Relaxed crystal structures

SrGa2Sb2 (P2/m), relaxed in r2SCAN:
{"group": "P2/m", "cell": {"a": 10.142, "b": 4.367, "c": 13.371, "beta": 95.11}, "sites": [["Sr", "1a", 0, 0, 0], ["Sr", "1g", 0.5, 0, 0.5], ["Sr", "2n", 0.2131, 0.5, 0.2697], ["Ga", "2m", 0.101, 0, 0.5578], ["Ga", "2m", 0.4051, 0, 0.0499], ["Ga", "2n", 0.1888, 0.5, 0.817], ["Ga", "2n", 0.3779, 0.5, 0.7164], ["Sb", "2m", 0.0433, 0, 0.7531], ["Sb", "2m", 0.4647, 0, 0.2508], ["Sb", "2n", 0.2485, 0.5, 0.0179], ["Sb", "2n", 0.2531, 0.5, 0.5277]]}

CaGa2As2 (P2/m), relaxed in r2SCAN:
{"group": "P2/m", "cell": {"a": 9.376, "b": 3.985, "c": 12.285, "beta": 95.39}, "sites": [["Ca", "1a", 0, 0, 0], ["Ca", "1g", 0.5, 0, 0.5], ["Ca", "2n", 0.2034, 0.5, 0.2738], ["Ga", "2m", 0.1096, 0, 0.5617], ["Ga", "2m", 0.3968, 0, 0.0544], ["Ga", "2n", 0.1906, 0.5, 0.8229], ["Ga", "2n", 0.3949, 0.5, 0.7168], ["As", "2m", 0.0408, 0, 0.7569], ["As", "2m", 0.4427, 0, 0.2586], ["As", "2n", 0.2342, 0.5, 0.0263], ["As", "2n", 0.2646, 0.5, 0.5269]]}

BaIn2As2 (P2/m), relaxed in r2SCAN:
{"group": "P2/m", "cell": {"a": 10.371, "b": 4.333, "c": 13.457, "beta": 95.83}, "sites": [["Ba", "1a", 0, 0, 0], ["Ba", "1g", 0.5, 0, 0.5], ["Ba", "2n", 0.1876, 0.5, 0.2842], ["In", "2m", 0.1157, 0, 0.5687], ["In", "2m", 0.3937, 0, 0.0579], ["In", "2n", 0.2013, 0.5, 0.8319], ["In", "2n", 0.4109, 0.5, 0.7227], ["As", "2m", 0.0552, 0, 0.763], ["As", "2m", 0.4295, 0, 0.2604], ["As", "2n", 0.2339, 0.5, 0.0332], ["As", "2n", 0.2696, 0.5, 0.5374]]}

SrIn2As2 (P2/m), relaxed in r2SCAN:
{"group": "P2/m", "cell": {"a": 10.141, "b": 4.258, "c": 13.169, "beta": 95.78}, "sites": [["Sr", "1a", 0, 0, 0], ["Sr", "1g", 0.5, 0, 0.5], ["Sr", "2n", 0.1934, 0.5, 0.2803], ["In", "2m", 0.1172, 0, 0.5667], ["In", "2m", 0.3908, 0, 0.0588], ["In", "2n", 0.194, 0.5, 0.8302], ["In", "2n", 0.4102, 0.5, 0.7198], ["As", "2m", 0.0421, 0, 0.7613], ["As", "2m", 0.4243, 0, 0.2651], ["As", "2n", 0.2243, 0.5, 0.0355], ["As", "2n", 0.2741, 0.5, 0.5292]]}

BaGa2As2 (P2/m), relaxed in r2SCANh:
{"group": "P2/m", "cell": {"a": 9.876, "b": 4.111, "c": 12.826, "beta": 96.29}, "sites": [["Ba", "1a", 0, 0, 0], ["Ba", "1g", 0.5, 0, 0.5], ["Ba", "2n", 0.1958, 0.5, 0.2793], ["Ga", "2m", 0.1064, 0, 0.5655], ["Ga", "2m", 0.4032, 0, 0.0524], ["Ga", "2n", 0.2033, 0.5, 0.826], ["Ga", "2n", 0.3932, 0.5, 0.7234], ["As", "2m", 0.0651, 0, 0.7591], ["As", "2m", 0.4558, 0, 0.2492], ["As", "2n", 0.2534, 0.5, 0.0218], ["As", "2n", 0.2549, 0.5, 0.5427]]}
